Relaxed structures: MgBr2 on MoSeTe

In the stack, the two sheets are strained by up to about 3% to share a cell.

The stack (Br6Mg3Mo4Se4Te4), relaxed in r2SCAN+rVV10:
21
Lattice="6.7359 0 0 -3.368 5.8335 0 0 0 24.3009" pbc="T T F"
Se 0.005 1.946 6.98
Se 3.373 1.946 6.98
Se -1.68 4.862 6.98
Se 1.687 4.863 6.98
Mo 0.004 0 8.603
Mo 3.369 0.002 8.606
Mo -1.68 2.917 8.605
Mo 1.69 2.919 8.604
Te 0.009 1.944 10.475
Te 3.373 1.947 10.484
Te -1.683 4.859 10.481
Te 1.684 4.866 10.479
Br 2.561 0.173 14.305
Br -0.817 2.117 14.314
Br 2.561 4.056 14.308
Mg 0.293 0.164 15.8
Mg 3.66 2.109 15.801
Mg 0.292 4.054 15.801
Br 4.8 0.169 17.277
Br 1.431 2.114 17.276
Br -1.936 4.061 17.278
